Relaxed structures from a DFT study of amorphous PtAl; melt-quenched

They can include metastable forms, forms that only their symmetry keeps from distorting, and reference structures, such as a clean host or a free molecule. Many lattices were held, and may come from another functional. Learned potentials proposed many of the starting structures, and made any amorphous part.

A cell of the glass (70 Al and 70 Pt atoms), relaxed in PBEsol with its volume free:
140
Lattice="12.8854 0 0 0 12.8854 0 0 0 12.8854" pbc="T T T"
Al 10.246 8.385 0.035
Al 4.857 8.657 0.01
Pt 12.41 9.76 0.155
Pt 1.519 0.051 0.316
Al 11.475 4.194 0.39
Al 3.209 11.025 0.426
Pt 3.56 6.592 0.467
Al 11.883 12.197 0.603
Pt 4.742 0.111 0.727
Al 7.566 11.59 0.757
Pt 7.702 1.8 0.887
Pt 9.628 5.947 0.997
Al 1.074 5.593 1.059
Pt 9.88 10.698 1.102
Al 3.033 1.958 1.172
Pt 6.936 9.244 1.315
Pt 5.38 2.979 1.622
Al 5.457 5.456 1.559
Pt 0.692 3.158 1.663
Pt 0.85 8.019 1.768
Pt 10.234 2.536 1.871
Al 8.143 4.129 1.877
Al 9.367 0.18 2.177
Pt 3.396 9.167 2.193
Al 11.497 7.227 2.301
Pt 3.162 4.456 2.36
Al 0.7 10.592 2.441
Pt 9.33 8.316 2.501
Al 5.321 10.882 2.452
Al 0.633 0.623 2.59
Pt 7.345 6.518 2.588
Pt 6.674 0.083 2.683
Pt 2.895 12.168 2.71
Pt 11.628 4.84 2.938
Al 2.568 6.787 3.052
Al 5.458 8.122 3.121
Pt 11.568 12.037 3.175
Pt 7.476 2.526 3.588
Al 9.754 10.349 3.609
Pt 2.483 2.054 3.715
Al 4.947 1.742 3.876
Al 1.239 4.34 3.928
Pt 12.3 2.314 3.976
Al 9.931 3.455 4.123
Al 0.387 8.208 4.171
Pt 7.347 9.518 4.299
Al 4.442 5.067 4.445
Al 2.864 10.218 4.377
Al 7.482 4.875 4.502
Pt 9.473 0.827 4.611
Al 7.606 11.982 4.692
Pt 4.939 12.136 4.721
Pt 11.198 6.927 4.831
Al 8.699 7.319 4.849
Pt 3.565 7.815 5.032
Pt 0.436 10.538 5.102
Al 2.601 12.884 5.123
Pt 6.175 6.853 5.202
Al 12.026 0.199 5.403
Al 12.016 4.608 5.532
Pt 1.233 6.264 5.63
Pt 5.822 3.336 5.699
Al 1.024 2.152 5.813
Pt 10.165 11.313 5.826
Al 5.325 9.526 5.906
Al 8.277 2.733 5.982
Al 11.255 9.082 6.045
Pt 9.493 4.986 6.119
Pt 3.079 3.561 6.179
Pt 10.948 2.307 6.382
Al 1.571 8.737 6.633
Al 5.225 1.043 6.723
Al 8.271 9.765 6.689
Pt 3.223 10.938 6.734
Al 3.52 6.088 6.919
Pt 6.431 11.724 6.939
Al 8.549 0.245 6.991
Pt 1.132 0.027 7.066
Pt 9.569 7.618 7.246
Al 7.325 5.652 7.418
Al 12.013 6.758 7.418
Al 12.219 11.153 7.361
Al 1.28 4.535 7.522
Pt 6.605 8.044 7.651
Pt 3.793 8.475 7.921
Al 4.983 3.791 7.972
Pt 11.777 4.344 8.044
Pt 7.159 2.26 8.074
Al 12.483 1.658 8.308
Al 2.51 1.925 8.259
Pt 10.577 12.875 8.283
Al 9.663 2.916 8.395
Pt 12.684 8.987 8.521
Pt 1.542 6.791 8.633
Pt 10.13 10.066 8.558
Al 4.854 10.649 8.702
Pt 5.039 6.168 8.889
Al 1.992 10.126 8.923
Pt 9.405 5.436 9.003
Pt 7.332 10.33 9.104
Pt 4.771 1.487 9.198
Al 6.743 12.856 9.19
Pt 2.818 12.445 9.286
Al 8.298 7.79 9.539
Pt 0.032 11.881 9.612
Pt 0.906 3.283 9.708
Al 3.012 4.799 9.756
Al 7.715 3.953 10.023
Pt 8.754 1.419 10.132
Al 12.28 5.625 10.147
Pt 10.713 7.798 10.299
Al 9.008 11.72 10.273
Al 3.345 7.695 10.418
Pt 5.26 3.914 10.517
Al 11.193 0.656 10.608
Pt 5.998 8.24 10.6
Pt 11.057 3.454 10.68
Al 0.379 8.119 10.847
Al 1.029 0.894 10.874
Pt 3.791 10.258 10.912
Al 11.3 10.283 10.861
Al 4.333 12.739 11.199
Pt 3.128 2.185 11.33
Al 9.691 5.57 11.445
Pt 1.593 5.855 11.434
Al 6.206 10.631 11.432
Al 5.449 6.107 11.579
Pt 8.45 9.447 11.61
Al 1.193 10.994 11.573
Pt 6.857 0.096 11.686
Al 5.714 2.213 12.186
Al 1.078 3.395 12.165
Al 9.349 2.682 12.258
Pt 9.599 0.074 12.413
Pt 7.364 4.64 12.437
Pt 2.116 8.781 12.432
Al 3.74 4.236 12.62
Pt 12.014 6.622 12.579
Pt 12.082 1.706 12.654
Al 7.62 7.235 12.84

A cell of the glass (70 Al and 70 Pt atoms), relaxed in PBEsol with its volume free:
140
Lattice="12.8664 0 0 0 12.8664 0 0 0 12.8664" pbc="T T T"
Pt 3.768 3.495 0.052
Pt 8.346 5.102 0.284
Pt 3.974 6.248 0.533
Pt 9.945 11.351 0.55
Pt 1.187 2.728 0.706
Al 1.699 5.317 0.698
Pt 8.126 8.073 0.73
Al 6.205 3.754 0.84
Pt 3.878 9.913 0.889
Al 1.683 0.204 1.017
Pt 11.695 1.184 1.061
Pt 10.984 6.307 1.07
Pt 1.972 7.954 1.244
Al 6.348 6.446 1.355
Pt 12.544 9.515 1.446
Pt 6.054 11.589 1.439
Al 6.959 1.01 1.483
Pt 4.379 1.11 1.452
Al 9.171 3.014 1.536
Al 11.851 3.953 1.502
Al 10.291 8.613 1.944
Al 8.068 10.23 2.004
Al 12.353 11.885 2.251
Al 9.784 0.134 2.477
Al 3.04 2.934 2.64
Al 0.073 6.995 2.567
Pt 4.55 8.005 2.599
Pt 4.753 4.789 2.734
Al 9.136 6.232 2.755
Al 3.919 11.56 2.907
Al 0.373 1.712 2.998
Pt 1.008 4.381 2.979
Pt 7.489 4.457 2.996
Al 1.627 9.81 3.044
Al 2.792 6.332 3.17
Pt 10.367 10.725 3.345
Pt 10.88 2.367 3.389
Al 5.746 2.524 3.431
Pt 7.105 7.627 3.407
Pt 1.575 12.41 3.518
Pt 8.121 1.71 3.565
Pt 11.313 5.499 3.801
Pt 6.1 10.184 3.798
Al 6.539 12.666 3.832
Pt 12.278 8.862 4.204
Pt 4.154 0.776 4.316
Pt 9.63 8.204 4.358
Al 9.386 3.793 4.678
Al 6.038 5.748 4.795
Pt 1.797 2.286 4.908
Al 4.369 8.76 4.923
Al 8.395 10.452 4.904
Pt 0.968 6.29 4.987
Pt 4.264 3.585 5.136
Al 12.464 3.735 5.121
Al 12.735 11.164 5.147
Al 9.854 0.936 5.243
Pt 2.503 10.537 5.324
Pt 12.393 0.759 5.468
Pt 3.729 6.363 5.634
Pt 7.087 3.511 5.69
Al 4.925 11.642 5.654
Al 7.693 7.828 5.828
Pt 9.534 5.892 5.865
Al 0.988 8.596 6.033
Al 2.392 0.123 6.111
Pt 10.391 11.573 6.131
Al 2.147 4.383 6.171
Pt 7.566 12.674 6.177
Al 5.611 1.558 6.328
Al 11.825 6.51 6.42
Pt 6.436 9.842 6.575
Pt 10.917 8.863 6.665
Pt 10.832 2.889 6.885
Al 0.604 2.225 7.227
Pt 7.181 5.842 7.249
Pt 3.246 8.712 7.178
Al 8.439 1.861 7.343
Al 4.917 4.52 7.332
Al 5.343 7.471 7.312
Pt 3.346 2.329 7.414
Al 2.028 6.617 7.641
Pt 0.157 4.682 7.665
Al 11.127 0.577 7.786
Al 8.834 10.156 7.759
Al 9.473 7.248 7.932
Pt 3.996 11.235 7.911
Pt 0.707 12.407 7.927
Al 9.413 4.5 8.146
Al 11.758 10.675 8.172
Al 6.442 11.882 8.268
Pt 0.099 8.144 8.369
Pt 6.944 3.377 8.581
Al 1.718 10.145 8.621
Pt 7.291 8.402 8.723
Pt 8.931 12.437 8.756
Al 3.057 0.385 8.922
Pt 2.735 4.565 9.006
Pt 11.226 6.018 9.281
Al 5.049 9.479 9.438
Al 4.717 2.536 9.487
Al 6.071 5.836 9.498
Pt 3.92 7.214 9.471
Pt 10.444 8.956 9.49
Pt 1.147 1.929 9.585
Pt 9.796 2.123 9.592
Al 11.889 3.571 9.717
Al 7.31 1.171 9.944
Al 0.899 6.134 10.045
Pt 8.488 6.255 10.004
Pt 11.494 12.582 10.108
Pt 5.102 12.84 10.226
Pt 7.158 10.701 10.489
Al 1.139 12.274 10.531
Pt 1.568 8.515 10.66
Pt 3.226 10.772 10.712
Al 8.546 3.937 10.786
Al 12.328 9.839 10.932
Al 9.69 10.955 10.86
Al 3.991 5.313 11.115
Al 8.31 8.531 11.107
Al 1.851 3.606 11.207
Pt 6.055 3.885 11.192
Al 10.325 6.15 11.611
Pt 2.785 1.03 11.743
Al 12.649 1.627 11.655
Pt 6.15 7.093 11.69
Al 3.749 8.175 11.863
Al 10.08 0.641 12.017
Pt 12.66 4.943 11.955
Al 5.392 1.63 12.054
Pt 10.548 3.189 12.206
Pt 7.941 1.918 12.31
Pt 10.601 8.69 12.286
Al 0.048 7.465 12.46
Al 7.684 12.115 12.461
Al 6.224 9.555 12.646
Pt 12.649 11.791 12.553
Al 4.314 12.027 12.574
Al 1.644 10.134 12.659

A cell of the glass (70 Al and 70 Pt atoms), relaxed in PBEsol with its volume free:
140
Lattice="12.8606 0 0 0 12.8606 0 0 0 12.8606" pbc="T T T"
Pt 6.976 6.507 0.018
Pt 8.958 8.584 0.054
Pt 9.903 2.399 0.197
Pt 4.116 6.947 0.164
Pt 1.479 3.553 0.311
Al 1.92 1.083 0.45
Al 5.645 1.761 0.363
Al 11.883 4.053 0.525
Al 6.436 9.083 0.484
Pt 7.537 3.716 0.601
Al 3.63 9.619 0.564
Pt 6.915 12.135 0.611
Pt 11.072 6.477 0.704
Al 1.804 7.429 0.894
Pt 4.062 12.731 0.889
Pt 1.206 9.958 1.007
Pt 10.74 10.492 1.017
Al 3.307 4.667 1.541
Al 8.83 5.863 1.464
Pt 12.684 12.475 1.792
Pt 9.415 0.008 1.927
Pt 0.697 5.512 1.962
Al 8.381 10.494 2.062
Al 5.711 6.265 2.19
Al 11.278 1.641 2.294
Al 8 2.083 2.35
Pt 5.349 3.493 2.254
Al 10.183 8.223 2.328
Pt 2.893 2.239 2.446
Pt 10.123 3.918 2.444
Pt 7.625 7.908 2.513
Pt 12.695 8.018 2.515
Pt 4.867 8.781 2.492
Al 5.32 11.191 2.504
Al 2.246 11.919 2.451
Pt 3.278 6.626 3.028
Al 4.906 1.108 3.241
Al 2.177 8.975 3.232
Al 12.088 10.448 3.153
Pt 7.517 4.592 3.318
Al 11.575 5.664 3.388
Pt 7.06 12.799 3.399
Al 0.861 1.249 3.467
Al 1.418 3.921 3.563
Pt 12.098 3.015 4.321
Pt 9.41 6.553 4.275
Pt 7.266 10.019 4.335
Pt 3.42 10.77 4.32
Pt 9.524 1.588 4.39
Al 9.349 11.956 4.384
Al 5.169 4.802 4.459
Al 1.032 6.672 4.46
Pt 10.011 9.501 4.508
Pt 0.724 11.913 4.727
Al 9.581 4.058 4.917
Al 3.241 2.65 4.964
Pt 0.227 9.071 5.04
Al 7.136 2.558 5.056
Al 7.318 7.548 5.084
Al 5.001 8.957 5.053
Pt 2.845 5.141 5.315
Al 5.671 11.715 5.263
Al 11.737 0.822 5.56
Pt 5.072 1.286 5.834
Al 11.206 7.729 5.835
Pt 2.742 8.202 5.782
Al 3.019 12.653 5.875
Pt 7.237 4.995 6.045
Pt 11.479 5.276 5.967
Al 11.53 10.812 5.967
Pt 1.247 1.516 6.126
Pt 5.098 6.726 6.227
Pt 7.556 0.251 6.276
Al 0.832 3.972 6.304
Al 8.397 10.691 6.588
Al 9.283 6.089 6.843
Al 1.617 10.364 6.792
Pt 8.872 2.84 7.002
Pt 4.769 3.937 7.01
Pt 0.818 6.581 7.045
Pt 10.061 12.536 7.012
Pt 6.629 9.085 7.119
Pt 4.207 10.548 7.098
Pt 9.421 8.589 7.503
Al 3.369 1.993 7.711
Al 3.167 5.803 7.745
Pt 12.816 12.147 7.71
Pt 12.319 9.07 7.762
Al 5.729 12.31 7.936
Al 6.919 6.755 8.019
Al 4.599 8.259 8.316
Pt 11.123 1.785 8.375
Al 7.239 4.025 8.413
Pt 2.639 12.54 8.437
Al 0.77 1.879 8.549
Pt 5.866 1.896 8.509
Pt 12.584 4.37 8.503
Al 8.297 0.992 8.602
Al 11.455 6.769 8.56
Pt 2.101 8.54 8.65
Al 10.167 4.114 8.657
Al 10.643 10.721 8.652
Pt 9.073 6.302 9.343
Pt 2.321 3.821 9.357
Al 6.788 10.162 9.505
Al 3.621 10.48 9.513
Al 1.179 6.216 9.599
Al 4.715 3.934 9.659
Al 0.778 10.591 9.682
Al 12.134 0.097 10.038
Pt 3.824 6.588 10.042
Pt 6.479 5.586 10.216
Pt 9.124 9.291 10.161
Al 4.258 0.687 10.28
Pt 6.657 12.617 10.278
Pt 9.55 12.571 10.299
Pt 12.657 8.246 10.387
Pt 1.676 0.808 10.731
Al 10.538 2.172 10.721
Al 0.353 3.509 10.909
Al 7.281 7.859 10.855
Pt 6.608 2.762 10.998
Pt 10.932 4.741 11.038
Pt 5.003 8.951 11.12
Pt 11.434 10.689 11.097
Al 10.422 7.271 11.24
Al 2.304 8.417 11.22
Al 8.495 4.583 11.358
Al 2.723 5.128 11.722
Pt 2.702 11.098 11.674
Pt 3.746 2.664 11.791
Al 5.264 11.324 11.844
Al 8.117 1.04 12.044
Pt 0.447 6.112 11.998
Al 8.563 10.924 11.991
Al 0.42 11.836 12.283
Pt 12.479 1.555 12.39
Al 5.38 4.598 12.439
Al 10.692 12.741 12.646
Al 12.126 8.681 12.808
